Relaxed structures from a DFT study of interstitial B at the metastable form of the coincidence interface of RuAl(110) with O-terminated α-quartz SiO2(0001)

They can include metastable forms and reference structures, such as a clean host or a free molecule. Learned potentials proposed many of the starting structures, and made any amorphous part.

A periodic cell (Al66BO72Ru66Si30), relaxed in r2SCAN with the first 38 atoms held:
235
Lattice="0 8.4365 0 -14.9137 0 0 -0.3775 -0.368 24.6038" pbc="T T T"
Si -12.149 1.539 21.187
Si -7.109 1.477 21.15
Si -4.589 5.694 21.161
Si -9.642 5.775 21.164
Si -2.191 1.655 21.312
Si -14.53 5.957 21.252
O -5.841 2.028 22.003
O -3.254 6.054 22.018
O -13.243 0.809 22.143
O -10.845 1.827 22.109
O -10.687 4.999 22.146
O -5.65 5.104 22.238
O -13.221 6.101 22.187
O -8.434 6.204 22.179
O -8.008 0.705 22.294
O -0.905 1.721 22.322
O -3.345 1.263 22.426
O -0.666 5.483 22.448
Al -5.066 1.272 23.49
Al -14.29 1.354 23.508
Al -2.251 5.518 23.451
Ru -9.938 3.483 23.61
Ru -6.444 3.463 23.625
Al -11.145 5.762 23.739
Ru -9.379 7.643 23.668
Ru -12.75 7.711 23.694
Ru -3.587 7.673 23.72
Al -10.987 1.09 23.755
Al -8.199 1.656 23.828
Ru -0.695 3.489 23.822
Al -8.128 5.328 23.751
Al -14.022 5.457 23.793
Ru -6.732 7.784 23.785
Al -2.129 1.328 23.922
Ru -3.637 3.45 23.909
Al -5.231 5.747 23.873
Ru -0.716 7.587 23.914
Ru -12.616 3.34 23.998
Ru -6.24 1.718 1.109
Ru -12.257 1.82 1.052
Ru -3.243 5.91 1.125
Ru -9.246 5.96 1.141
Ru -9.263 1.731 1.185
Ru -0.254 1.707 1.209
Ru -3.341 1.76 1.196
Al -7.763 3.845 1.17
Ru -12.224 5.927 1.179
Ru -6.3 5.966 1.186
Ru -0.358 6.007 1.151
Al -10.747 8.054 1.155
Al -4.756 8.055 1.208
Al -1.756 3.818 1.305
Al -13.828 3.896 1.33
Al -10.64 3.878 1.314
Al -4.846 3.868 1.263
Al -13.67 8.064 1.258
Al -7.78 8.069 1.258
Al -1.864 8.108 1.285
Al -13.712 1.735 3.319
Al -10.785 1.745 3.284
Al -7.727 1.718 3.284
Al -4.816 1.744 3.32
Al -1.813 1.73 3.313
Ru -9.226 3.827 3.343
Ru -3.303 3.837 3.346
Ru -12.244 3.855 3.336
Ru -6.302 3.858 3.321
Al -10.73 5.949 3.292
Al -4.754 5.948 3.279
Al -13.766 5.959 3.295
Al -7.793 5.974 3.3
Al -1.818 5.957 3.336
Ru -12.235 8.057 3.291
Ru -9.279 8.081 3.295
Ru -6.26 8.054 3.316
Ru -3.307 8.066 3.326
Ru -0.312 8.065 3.331
Ru -0.328 3.84 3.382
Ru -12.259 1.728 5.42
Ru -6.271 1.744 5.45
Ru -3.312 1.738 5.44
Ru -0.322 1.734 5.428
Ru -9.265 1.759 5.397
Al -10.785 3.843 5.442
Al -4.8 3.843 5.445
Ru -12.276 5.947 5.386
Ru -9.271 5.939 5.407
Ru -0.329 5.949 5.447
Ru -6.261 5.95 5.395
Al -13.749 8.06 5.433
Al -10.785 8.06 5.375
Al -7.771 8.067 5.387
Al -4.765 8.065 5.419
Al -1.816 8.062 5.437
Al -13.731 3.837 5.458
Al -7.746 3.847 5.467
Al -1.829 3.844 5.483
Ru -3.302 5.953 5.453
Al -10.853 5.929 7.426
Al -7.722 5.972 7.436
Ru -9.335 8.076 7.433
Al -7.755 1.735 7.508
Al -1.818 1.745 7.513
Al -10.799 1.754 7.493
Al -4.808 5.945 7.526
Al -13.734 5.95 7.525
Ru -12.264 8.069 7.53
Ru -6.224 8.069 7.491
Al -13.775 1.719 7.552
Al -4.775 1.744 7.615
Ru -12.273 3.814 7.594
Ru -9.23 3.846 7.575
Ru -3.347 3.841 7.569
Ru -0.301 3.837 7.554
Al -1.82 5.944 7.614
Ru -0.348 8.049 7.551
Ru -3.281 8.064 7.558
Ru -6.314 3.84 7.652
Al -7.816 8.055 9.285
Ru -9.343 6.038 9.422
Al -1.809 3.935 9.504
Al -13.748 8.045 9.545
Ru -9.342 1.654 9.588
Al -10.655 3.82 9.616
Al -4.727 8.084 9.629
Al -13.77 3.796 9.716
Al -4.857 3.831 9.706
Ru -3.39 5.942 9.739
Al -10.909 8.042 9.663
Al -1.813 7.984 9.673
Ru -12.29 1.719 9.79
Ru -6.289 1.669 9.799
Ru -0.413 1.723 9.798
Ru -3.19 1.775 9.797
Ru -7.866 3.902 9.8
Ru -12.249 5.909 9.783
Ru -0.228 5.935 9.777
Ru -6.329 5.975 9.779
B -8.17 5.729 10.996
Ru -6.813 8.199 11.477
Al -7.951 2.123 11.594
Ru -9.102 7.957 11.562
Ru -10.765 1.695 11.738
Ru -11.916 3.756 11.729
Ru -10.376 5.693 11.693
Al -1.808 5.754 11.69
Al -13.833 1.261 11.851
Al -4.642 1.789 11.864
Al -1.21 2.736 11.856
Al -13.316 6.382 12.075
Al -6.104 5.468 12.198
O -4.528 3.334 12.746
O -2.047 4.141 12.704
O -14.262 8.099 12.778
O -13.424 4.754 12.945
O -5.879 7.055 12.966
O -10.195 0.314 13.102
O -14.704 2.476 13.074
O -8.681 2.67 13.056
O -11.818 6.711 13.064
O -1.635 6.789 13.059
O -4.413 0.732 13.252
O -6.944 4.644 13.431
Si -3.355 3.835 13.715
Si -0.636 7.763 13.809
Si -13.895 3.607 13.988
Si -11.098 7.775 14.042
Si -5.42 8.208 14.027
Si -8.116 3.781 14.069
O -1.469 0.598 14.379
O -3.955 5.134 14.445
O -6.723 0.575 14.596
O -9.388 4.685 14.558
O -12.195 0.272 14.778
O -2.742 2.83 14.817
O -12.719 2.85 14.82
O -14.849 4.384 15.032
O -14.87 7.05 15.094
O -10.139 7.109 15.157
O -4.769 7.454 15.298
O -7.494 3.047 15.374
Si -2.036 1.575 15.544
Si -12.197 1.587 15.716
Si -7.013 1.586 15.829
Si -9.515 5.75 15.769
Si -4.325 5.988 15.773
Si -14.514 5.715 15.902
O -10.712 1.827 16.304
O -12.948 5.775 16.282
O -0.763 2.024 16.437
O -8.045 5.973 16.395
O -3.103 0.96 16.593
O -5.635 1.774 16.645
O -2.953 6.137 16.598
O -5.488 5.31 16.683
O -8.191 0.987 16.755
O -13.211 1.306 16.941
O -10.497 5.217 16.948
O -0.449 5.603 17.259
Si -9.608 1.38 17.417
Si -4.405 1.229 17.516
Si -11.971 5.491 17.542
Si -6.912 5.506 17.452
Si -14.669 1.519 17.59
Si -1.973 5.656 17.765
O -4.79 -0.154 18.245
O -10.055 0.032 18.187
O -0.284 0.135 18.244
O -7.331 4.146 18.232
O -12.501 4.195 18.346
O -2.399 4.193 18.267
O -9.461 2.615 18.451
O -6.812 6.673 18.564
O -11.992 6.752 18.554
O -4.131 2.316 18.685
O -14.575 2.622 18.766
O -2.038 6.708 18.984
Si -8.454 3.583 19.263
Si -5.877 7.743 19.309
Si -11.037 7.83 19.29
Si -3.383 3.555 19.365
Si -13.542 3.653 19.455
Si -1.087 7.907 19.476
O -6.766 0.506 19.909
O -11.915 0.592 19.906
O -4.401 4.667 19.923
O -9.241 4.828 19.919
O -14.415 4.851 20.098
O -2.051 0.555 20.169
O -7.825 2.758 20.491
O -10.237 7.124 20.497
O -2.501 3.072 20.64
O -5.112 7.084 20.552
O -14.978 7.352 20.593
O -12.739 2.944 20.652

A periodic cell (Al66BO72Ru66Si30), relaxed in r2SCAN with the first 38 atoms held:
235
Lattice="0 8.4365 0 -14.9137 0 0 -0.3775 -0.368 24.6038" pbc="T T T"
Si -12.149 1.539 21.187
Si -7.109 1.477 21.15
Si -4.589 5.694 21.161
Si -9.642 5.775 21.164
Si -2.191 1.655 21.312
Si -14.53 5.957 21.252
O -5.841 2.028 22.003
O -3.254 6.054 22.018
O -13.243 0.809 22.143
O -10.845 1.827 22.109
O -10.687 4.999 22.146
O -5.65 5.104 22.238
O -13.221 6.101 22.187
O -8.434 6.204 22.179
O -8.008 0.705 22.294
O -0.905 1.721 22.322
O -3.345 1.263 22.426
O -0.666 5.483 22.448
Al -5.066 1.272 23.49
Al -14.29 1.354 23.508
Al -2.251 5.518 23.451
Ru -9.938 3.483 23.61
Ru -6.444 3.463 23.625
Al -11.145 5.762 23.739
Ru -9.379 7.643 23.668
Ru -12.75 7.711 23.694
Ru -3.587 7.673 23.72
Al -10.987 1.09 23.755
Al -8.199 1.656 23.828
Ru -0.695 3.489 23.822
Al -8.128 5.328 23.751
Al -14.022 5.457 23.793
Ru -6.732 7.784 23.785
Al -2.129 1.328 23.922
Ru -3.637 3.45 23.909
Al -5.231 5.747 23.873
Ru -0.716 7.587 23.914
Ru -12.616 3.34 23.998
Ru -6.24 1.719 1.109
Ru -12.25 1.82 1.056
Ru -3.24 5.911 1.119
Ru -9.244 5.961 1.142
Ru -0.346 6.008 1.15
Ru -9.262 1.733 1.187
Ru -0.247 1.707 1.206
Ru -3.337 1.762 1.191
Al -7.763 3.846 1.169
Ru -12.219 5.929 1.183
Ru -6.298 5.967 1.185
Al -10.742 8.054 1.157
Al -4.753 8.057 1.203
Al -1.745 3.82 1.302
Al -13.817 3.897 1.333
Al -10.638 3.879 1.317
Al -4.844 3.869 1.26
Al -13.661 8.065 1.262
Al -7.779 8.071 1.259
Al -1.857 8.108 1.284
Al -13.694 1.736 3.318
Al -10.771 1.748 3.292
Al -7.731 1.721 3.283
Al -4.808 1.749 3.313
Al -1.801 1.732 3.303
Ru -9.222 3.831 3.349
Ru -3.291 3.839 3.334
Ru -12.229 3.858 3.348
Ru -6.3 3.861 3.315
Al -4.747 5.948 3.27
Al -13.747 5.962 3.304
Al -10.716 5.951 3.302
Al -7.798 5.978 3.295
Al -1.799 5.959 3.318
Ru -12.22 8.059 3.3
Ru -9.274 8.083 3.302
Ru -6.253 8.058 3.312
Ru -3.3 8.069 3.321
Ru -0.299 8.067 3.33
Ru -0.312 3.841 3.381
Ru -12.241 1.731 5.427
Ru -6.266 1.75 5.433
Ru -3.297 1.74 5.425
Ru -0.306 1.736 5.417
Ru -9.254 1.761 5.412
Al -4.781 3.851 5.421
Ru -12.245 5.948 5.406
Ru -9.253 5.949 5.432
Ru -0.315 5.95 5.439
Ru -6.267 5.964 5.372
Ru -3.278 5.957 5.419
Al -13.733 8.058 5.436
Al -10.763 8.063 5.396
Al -7.769 8.073 5.392
Al -4.754 8.071 5.412
Al -1.8 8.065 5.432
Al -13.71 3.842 5.469
Al -10.755 3.848 5.474
Al -1.813 3.845 5.47
Al -7.753 3.854 5.468
Al -4.781 5.96 7.443
Al -13.77 1.719 7.534
Al -1.804 1.743 7.486
Al -10.787 1.764 7.507
Al -7.732 1.752 7.509
Al -13.731 5.95 7.513
Al -10.807 5.929 7.482
Al -7.695 5.967 7.483
Ru -12.252 8.062 7.538
Ru -9.311 8.087 7.468
Ru -6.216 8.085 7.472
Ru -3.268 8.065 7.547
Al -4.758 1.747 7.592
Ru -12.254 3.826 7.616
Ru -3.321 3.847 7.552
Ru -0.295 3.838 7.553
Ru -9.192 3.857 7.641
Ru -6.257 3.851 7.558
Al -1.807 5.948 7.596
Ru -0.338 8.047 7.552
Al -7.758 8.054 9.323
Al -1.807 3.957 9.499
Ru -9.334 6.097 9.494
Al -13.76 8.059 9.547
Ru -9.331 1.649 9.586
Al -4.718 8.159 9.605
Ru -12.299 1.723 9.739
Al -13.801 3.781 9.7
Al -10.64 3.839 9.693
Al -4.832 3.766 9.677
Ru -3.45 5.94 9.704
Ru -6.118 6.007 9.68
Al -1.821 7.955 9.668
Al -10.942 8.056 9.694
Ru -6.306 1.698 9.762
Ru -0.432 1.718 9.796
Ru -3.146 1.764 9.774
Ru -12.289 5.911 9.786
Ru -0.226 5.937 9.793
Ru -7.698 3.921 9.852
B -8.961 4.791 11.087
Ru -9.142 8.012 11.547
Ru -6.841 8.177 11.527
Al -7.98 2.192 11.622
Ru -10.81 1.655 11.736
Ru -12.105 3.625 11.679
Al -1.877 5.734 11.684
Ru -10.558 5.753 11.73
Al -4.66 1.65 11.776
Al -13.837 1.284 11.874
Al -1.24 2.726 11.863
Al -6.758 5.449 12.036
Al -13.421 6.357 12.097
O -2.115 4.112 12.693
O -4.932 0.22 12.79
O -14.332 8.111 12.77
O -13.501 4.722 12.945
O -4.393 2.855 12.989
O -1.696 6.779 13.046
O -10.283 0.254 13.094
O -14.777 2.45 13.118
O -8.853 2.496 13.114
O -11.969 6.699 13.145
O -6.589 6.799 13.204
O -6.99 4.252 13.252
Si -3.342 3.722 13.781
Si -0.703 7.762 13.795
Si -13.94 3.582 14.01
Si -5.771 7.965 13.987
Si -8.22 3.634 14.064
Si -11.185 7.758 14.07
O -1.568 0.582 14.368
O -4.045 5.018 14.418
O -9.39 4.685 14.514
O -6.811 0.574 14.653
O -12.237 0.281 14.831
O -12.756 2.849 14.863
O -2.602 2.908 14.964
O -14.876 4.378 15.056
O -14.924 7.05 15.075
O -10.189 7.08 15.148
O -4.857 7.366 15.171
O -7.603 3.012 15.425
Si -1.999 1.56 15.593
Si -9.55 5.724 15.748
Si -4.389 5.921 15.714
Si -12.188 1.603 15.754
Si -7.035 1.586 15.89
Si -14.557 5.726 15.899
O -10.673 1.83 16.283
O -12.995 5.81 16.295
O -0.675 1.922 16.436
O -8.095 5.966 16.401
O -3.025 6.123 16.55
O -3.092 0.951 16.621
O -5.616 1.808 16.621
O -5.546 5.284 16.66
O -8.159 0.982 16.877
O -10.544 5.173 16.91
O -13.131 1.319 17.037
O -0.509 5.627 17.245
Si -9.619 1.375 17.445
Si -6.955 5.49 17.448
Si -4.412 1.232 17.517
Si -12.004 5.477 17.53
Si -14.617 1.478 17.637
Si -2.039 5.67 17.731
O -4.841 -0.157 18.207
O -10.099 0.019 18.174
O -7.371 4.123 18.218
O -15.157 0.094 18.273
O -12.543 4.174 18.317
O -2.44 4.204 18.25
O -9.513 2.603 18.492
O -6.834 6.649 18.569
O -11.995 6.713 18.573
O -4.142 2.3 18.703
O -14.598 2.597 18.802
O -2.095 6.734 18.945
Si -8.479 3.571 19.27
Si -5.898 7.73 19.299
Si -11.055 7.813 19.296
Si -3.393 3.55 19.367
Si -13.555 3.643 19.457
Si -1.112 7.893 19.473
O -6.775 0.495 19.915
O -11.932 0.574 19.916
O -4.413 4.654 19.933
O -9.249 4.828 19.92
O -14.414 4.85 20.099
O -2.057 0.56 20.161
O -7.827 2.757 20.492
O -10.234 7.126 20.499
O -5.105 7.079 20.53
O -12.728 2.946 20.645
O -2.495 3.073 20.633
O -15.021 7.336 20.603

A periodic cell (Al66BO72Ru66Si30), relaxed in r2SCAN with the first 38 atoms held:
235
Lattice="0 8.4365 0 -14.9137 0 0 -0.3775 -0.368 24.6038" pbc="T T T"
Si -12.149 1.539 21.187
Si -7.109 1.477 21.15
Si -4.589 5.694 21.161
Si -9.642 5.775 21.164
Si -2.191 1.655 21.312
Si -14.53 5.957 21.252
O -5.841 2.028 22.003
O -3.254 6.054 22.018
O -13.243 0.809 22.143
O -10.845 1.827 22.109
O -10.687 4.999 22.146
O -5.65 5.104 22.238
O -13.221 6.101 22.187
O -8.434 6.204 22.179
O -8.008 0.705 22.294
O -0.905 1.721 22.322
O -3.345 1.263 22.426
O -0.666 5.483 22.448
Al -5.066 1.272 23.49
Al -14.29 1.354 23.508
Al -2.251 5.518 23.451
Ru -9.938 3.483 23.61
Ru -6.444 3.463 23.625
Al -11.145 5.762 23.739
Ru -9.379 7.643 23.668
Ru -12.75 7.711 23.694
Ru -3.587 7.673 23.72
Al -10.987 1.09 23.755
Al -8.199 1.656 23.828
Ru -0.695 3.489 23.822
Al -8.128 5.328 23.751
Al -14.022 5.457 23.793
Ru -6.732 7.784 23.785
Al -2.129 1.328 23.922
Ru -3.637 3.45 23.909
Al -5.231 5.747 23.873
Ru -0.716 7.587 23.914
Ru -12.616 3.34 23.998
Ru -6.239 1.718 1.112
Ru -12.247 1.819 1.058
Ru -3.239 5.912 1.117
Ru -9.242 5.962 1.14
Ru -0.343 6.012 1.149
Ru -9.258 1.731 1.187
Ru -0.244 1.705 1.207
Ru -3.335 1.762 1.194
Al -7.759 3.846 1.165
Ru -12.217 5.931 1.181
Ru -6.297 5.969 1.185
Al -10.741 8.054 1.159
Al -4.751 8.058 1.205
Al -1.743 3.821 1.298
Al -13.818 3.897 1.325
Al -10.634 3.878 1.312
Al -4.845 3.868 1.256
Al -13.655 8.065 1.264
Al -7.778 8.07 1.261
Al -1.856 8.109 1.284
Al -13.692 1.733 3.329
Al -10.764 1.748 3.299
Al -7.73 1.719 3.297
Al -4.806 1.746 3.321
Al -1.796 1.732 3.312
Ru -9.211 3.83 3.336
Ru -3.291 3.838 3.321
Ru -12.231 3.851 3.331
Ru -6.295 3.859 3.312
Al -10.716 5.947 3.299
Al -13.736 5.961 3.306
Al -7.793 5.978 3.297
Al -4.745 5.951 3.267
Al -1.799 5.959 3.306
Ru -12.212 8.058 3.308
Ru -9.272 8.079 3.306
Ru -6.252 8.06 3.314
Ru -3.295 8.07 3.323
Ru -0.293 8.067 3.329
Ru -0.309 3.84 3.372
Ru -12.229 1.725 5.443
Ru -9.255 1.749 5.431
Ru -3.294 1.738 5.433
Ru -0.299 1.732 5.433
Al -13.701 3.84 5.444
Al -10.756 3.841 5.415
Al -1.824 3.838 5.448
Al -4.767 3.851 5.402
Ru -12.229 5.948 5.412
Ru -9.253 5.939 5.433
Ru -6.26 5.954 5.374
Ru -3.269 5.96 5.409
Ru -0.319 5.95 5.42
Al -13.726 8.056 5.44
Al -10.749 8.058 5.418
Al -7.765 8.071 5.396
Al -4.754 8.072 5.415
Al -1.793 8.071 5.435
Ru -6.26 1.754 5.455
Al -7.746 3.846 5.454
Al -4.767 5.972 7.422
Al -7.746 1.732 7.531
Al -1.807 1.74 7.513
Ru -0.31 3.838 7.502
Ru -3.329 3.85 7.547
Al -13.745 5.947 7.476
Al -10.751 5.947 7.528
Al -7.699 5.969 7.463
Ru -9.277 8.054 7.503
Ru -6.217 8.086 7.482
Al -13.727 1.715 7.557
Al -10.766 1.725 7.552
Al -4.749 1.743 7.607
Ru -12.209 3.842 7.574
Ru -9.236 3.836 7.57
Ru -6.245 3.845 7.583
Al -1.8 5.954 7.586
Ru -12.24 8.039 7.551
Ru -0.33 8.05 7.561
Ru -3.26 8.07 7.551
Al -7.756 8.079 9.357
Al -13.801 3.76 9.506
Al -1.799 3.954 9.482
Ru -7.754 3.964 9.629
Ru -6.102 6.017 9.649
Al -10.827 8.039 9.613
Al -13.74 8.089 9.555
Al -4.718 8.174 9.614
Ru -9.293 1.731 9.686
Al -4.813 3.783 9.728
Al -10.684 3.861 9.663
Ru -12.343 5.923 9.737
Ru -9.148 5.963 9.675
Ru -3.437 5.959 9.677
Al -1.801 7.975 9.673
Ru -12.231 1.703 9.847
Ru -6.295 1.727 9.796
Ru -0.384 1.73 9.773
Ru -3.158 1.777 9.827
Ru -0.193 5.931 9.805
Ru -6.818 8.196 11.534
Ru -12.47 3.614 11.6
Ru -10.703 5.829 11.605
Ru -9.154 7.956 11.551
Al -7.806 2.456 11.698
Al -1.938 5.689 11.691
Al -4.65 1.619 11.822
Al -1.478 2.606 11.812
Al -14.008 1.256 11.896
Ru -10.633 1.85 11.871
Al -7.228 5.675 11.885
B -10.587 3.893 12.005
Al -13.498 6.352 12.113
O -2.243 4.063 12.674
O -4.972 0.134 12.773
O -7.398 4.141 12.756
O -14.411 8.086 12.797
O -13.723 4.719 12.927
O -10.342 0.239 13.036
O -14.964 2.407 13.122
O -4.524 2.793 13.094
O -12.048 6.697 13.148
O -1.738 6.706 13.075
O -8.747 2.224 13.248
O -6.672 6.705 13.269
Si -3.423 3.676 13.809
Si -0.767 7.704 13.831
Si -14.088 3.533 13.987
Si -8.244 3.546 14.035
Si -11.204 7.733 14.043
Si -5.809 7.883 13.989
O -1.641 0.51 14.407
O -4.097 4.97 14.467
O -9.365 4.54 14.625
O -6.791 0.528 14.682
O -12.881 2.791 14.812
O -12.216 0.249 14.856
O -2.642 2.861 14.966
O -14.946 4.34 15.094
O -14.951 7.01 15.096
O -10.17 7.005 15.055
O -7.261 3.108 15.233
O -4.855 7.334 15.166
Si -2.032 1.526 15.611
Si -12.247 1.601 15.732
Si -4.39 5.906 15.745
Si -6.97 1.633 15.836
Si -9.543 5.694 15.754
Si -14.579 5.685 15.918
O -10.748 1.908 16.274
O -13.01 5.767 16.288
O -0.699 1.904 16.431
O -8.09 5.981 16.395
O -3.012 6.115 16.555
O -3.095 0.922 16.67
O -5.608 1.791 16.669
O -5.54 5.298 16.718
O -8.22 1.191 16.753
O -10.545 5.194 16.924
O -13.163 1.299 17.028
O -0.505 5.612 17.284
Si -9.669 1.447 17.409
Si -12.013 5.486 17.532
Si -6.969 5.492 17.462
Si -4.413 1.204 17.56
Si -14.642 1.471 17.636
Si -2.042 5.655 17.748
O -10.086 0.055 18.125
O -4.853 -0.193 18.223
O -7.407 4.11 18.19
O -2.462 4.185 18.247
O -15.18 0.09 18.278
O -12.536 4.19 18.339
O -9.567 2.626 18.509
O -11.992 6.751 18.54
O -6.872 6.638 18.599
O -4.148 2.271 18.749
O -14.603 2.602 18.79
O -2.106 6.716 18.964
Si -8.497 3.568 19.27
Si -5.918 7.716 19.315
Si -11.03 7.835 19.265
Si -3.401 3.54 19.379
Si -13.562 3.643 19.459
Si -1.125 7.884 19.48
O -6.785 0.494 19.913
O -11.903 0.587 19.909
O -4.418 4.652 19.934
O -9.244 4.827 19.927
O -14.423 4.847 20.102
O -2.068 0.555 20.165
O -7.826 2.751 20.478
O -10.213 7.123 20.461
O -5.12 7.077 20.546
O -12.742 2.941 20.647
O -2.489 3.078 20.64
O -15.023 7.336 20.605

A periodic cell (Al66BO72Ru66Si30), relaxed in r2SCAN with the first 38 atoms held:
235
Lattice="0 8.4365 0 -14.9137 0 0 -0.3775 -0.368 24.6038" pbc="T T T"
Si -12.149 1.539 21.187
Si -7.109 1.477 21.15
Si -4.589 5.694 21.161
Si -9.642 5.775 21.164
Si -2.191 1.655 21.312
Si -14.53 5.957 21.252
O -5.841 2.028 22.003
O -3.254 6.054 22.018
O -13.243 0.809 22.143
O -10.845 1.827 22.109
O -10.687 4.999 22.146
O -5.65 5.104 22.238
O -13.221 6.101 22.187
O -8.434 6.204 22.179
O -8.008 0.705 22.294
O -0.905 1.721 22.322
O -3.345 1.263 22.426
O -0.666 5.483 22.448
Al -5.066 1.272 23.49
Al -14.29 1.354 23.508
Al -2.251 5.518 23.451
Ru -9.938 3.483 23.61
Ru -6.444 3.463 23.625
Al -11.145 5.762 23.739
Ru -9.379 7.643 23.668
Ru -12.75 7.711 23.694
Ru -3.587 7.673 23.72
Al -10.987 1.09 23.755
Al -8.199 1.656 23.828
Ru -0.695 3.489 23.822
Al -8.128 5.328 23.751
Al -14.022 5.457 23.793
Ru -6.732 7.784 23.785
Al -2.129 1.328 23.922
Ru -3.637 3.45 23.909
Al -5.231 5.747 23.873
Ru -0.716 7.587 23.914
Ru -12.616 3.34 23.998
Ru -6.251 1.724 1.116
Ru -12.256 1.824 1.059
Ru -3.25 5.917 1.12
Ru -9.251 5.966 1.143
Ru -0.353 6.016 1.149
Ru -9.267 1.736 1.188
Ru -0.256 1.711 1.21
Ru -3.347 1.767 1.191
Al -7.774 3.85 1.168
Ru -12.225 5.935 1.182
Ru -6.308 5.973 1.185
Al -10.75 8.059 1.16
Al -4.766 8.062 1.205
Al -1.754 3.826 1.298
Al -13.826 3.903 1.329
Al -10.643 3.884 1.316
Al -4.857 3.873 1.258
Al -13.665 8.071 1.262
Al -7.789 8.076 1.261
Al -1.869 8.113 1.284
Al -13.708 1.747 3.325
Al -7.755 1.728 3.302
Al -1.825 1.742 3.307
Al -10.777 1.757 3.3
Al -4.834 1.756 3.32
Ru -9.237 3.841 3.348
Ru -3.312 3.849 3.325
Ru -12.246 3.863 3.338
Ru -6.319 3.866 3.312
Al -13.752 5.972 3.301
Al -10.736 5.959 3.305
Al -7.809 5.984 3.305
Al -4.775 5.958 3.275
Al -1.825 5.971 3.306
Ru -12.232 8.073 3.305
Ru -9.289 8.086 3.306
Ru -6.278 8.068 3.318
Ru -3.323 8.079 3.32
Ru -0.314 8.081 3.327
Ru -0.33 3.851 3.377
Ru -12.255 1.744 5.438
Ru -9.284 1.762 5.446
Ru -3.336 1.753 5.426
Ru -0.331 1.753 5.422
Al -10.792 3.858 5.442
Al -4.81 3.864 5.403
Ru -9.283 5.949 5.444
Ru -12.258 5.973 5.415
Ru -6.295 5.966 5.396
Ru -3.309 5.973 5.414
Ru -0.348 5.964 5.409
Al -13.755 8.077 5.43
Al -10.771 8.076 5.413
Al -7.803 8.081 5.406
Al -4.793 8.083 5.417
Al -1.833 8.087 5.419
Ru -6.299 1.763 5.462
Al -13.721 3.861 5.455
Al -7.774 3.858 5.46
Al -1.854 3.856 5.456
Al -13.761 1.757 7.536
Al -1.864 1.768 7.486
Ru -3.382 3.865 7.541
Ru -0.327 3.862 7.508
Al -13.793 5.983 7.478
Al -10.791 5.962 7.539
Al -7.754 5.982 7.495
Al -4.805 5.986 7.462
Ru -12.277 8.076 7.537
Ru -9.332 8.059 7.52
Ru -6.266 8.097 7.49
Ru -3.309 8.09 7.54
Ru -0.379 8.075 7.519
Al -7.792 1.742 7.56
Al -10.81 1.761 7.56
Al -4.806 1.755 7.609
Ru -12.258 3.884 7.61
Ru -9.257 3.853 7.582
Ru -6.297 3.855 7.595
Al -1.847 5.973 7.568
Al -1.851 3.982 9.449
Al -7.807 8.068 9.371
Al -13.802 8.143 9.502
Ru -0.448 1.768 9.647
Al -13.823 3.813 9.622
Al -10.909 8.08 9.648
Al -4.765 8.154 9.611
Ru -9.337 1.702 9.674
Al -10.634 3.838 9.67
Al -4.886 3.813 9.731
Ru -7.803 3.953 9.673
Ru -12.402 5.984 9.735
Ru -9.249 5.979 9.739
Ru -6.184 6.026 9.66
Ru -3.436 5.97 9.713
Ru -0.298 6.003 9.683
Al -1.869 8.024 9.657
Ru -6.343 1.715 9.82
Ru -12.304 1.78 9.83
Ru -3.237 1.801 9.825
Ru -10.873 5.791 11.619
Ru -9.276 7.968 11.602
Ru -6.963 8.21 11.572
Al -7.938 2.398 11.681
Al -1.72 2.604 11.704
Al -13.974 1.457 11.772
Ru -12.244 3.832 11.759
Al -1.866 5.754 11.843
Ru -10.948 1.583 11.94
Al -4.69 1.592 11.853
Al -7.146 5.572 11.91
Al -13.573 6.705 11.963
O -14.922 5.471 12.317
O -14.47 -0.162 12.681
O -15.076 2.66 12.745
O -2.37 4.129 12.658
O -5.064 0.093 12.753
O -7.442 4.065 12.802
Si -14.186 4.087 13.005
O -1.97 7.051 13.002
O -10.439 0.076 13.163
O -8.944 2.217 13.172
O -4.484 2.669 13.208
O -12.27 6.616 13.228
O -6.735 6.669 13.274
B -11.95 2.663 13.398
Si -3.457 3.688 13.849
Si -0.813 7.851 13.751
Si -8.351 3.447 14.027
Si -5.867 7.849 13.986
Si -11.322 7.564 14.136
O -1.512 0.723 14.402
O -4.21 4.973 14.435
O -14.41 4.432 14.593
O -9.461 4.455 14.606
O -6.866 0.477 14.688
O -12.176 2.619 14.721
O -14.969 7.019 14.922
O -2.576 3.028 15.044
O -12.257 0.042 15.077
O -10.232 6.852 15.081
O -4.902 7.336 15.17
O -7.418 2.992 15.26
Si -1.93 1.678 15.639
Si -14.46 5.664 15.64
Si -4.427 5.905 15.73
Si -11.981 1.434 15.829
Si -9.574 5.569 15.777
Si -6.909 1.58 15.857
O -10.466 1.565 16.347
O -12.985 5.861 16.278
O -0.59 2.041 16.45
O -8.115 5.878 16.388
O -5.451 1.82 16.49
O -3.035 6.097 16.505
O -2.967 0.988 16.681
O -5.55 5.281 16.717
O -0.534 5.346 16.879
O -7.941 1.087 16.997
O -13.025 1.518 17.045
O -10.56 5.092 16.964
Si -4.338 1.249 17.503
Si -12.016 5.52 17.524
Si -6.967 5.49 17.468
Si -9.431 1.312 17.56
Si -14.53 1.564 17.629
Si -1.953 5.611 17.588
O -4.835 -0.125 18.187
O -2.403 4.215 18.248
O -9.849 -0.028 18.346
O -15.024 0.155 18.252
O -7.352 4.124 18.25
O -12.556 4.266 18.372
O -9.489 2.603 18.526
O -6.861 6.693 18.542
O -11.933 6.819 18.485
O -4.14 2.329 18.692
O -14.57 2.625 18.837
O -1.868 6.735 18.75
Si -8.466 3.584 19.299
Si -5.893 7.75 19.278
Si -10.998 7.837 19.32
Si -3.369 3.57 19.355
Si -1.018 7.927 19.416
Si -13.542 3.672 19.492
O -6.767 0.511 19.907
O -11.889 0.619 19.884
O -4.393 4.664 19.929
O -9.24 4.858 19.906
O -2.007 0.553 20.142
O -14.445 4.85 20.108
O -7.828 2.775 20.526
O -5.106 7.071 20.501
O -2.488 3.068 20.625
O -10.307 7.113 20.571
O -14.983 7.343 20.585
O -12.715 2.965 20.671
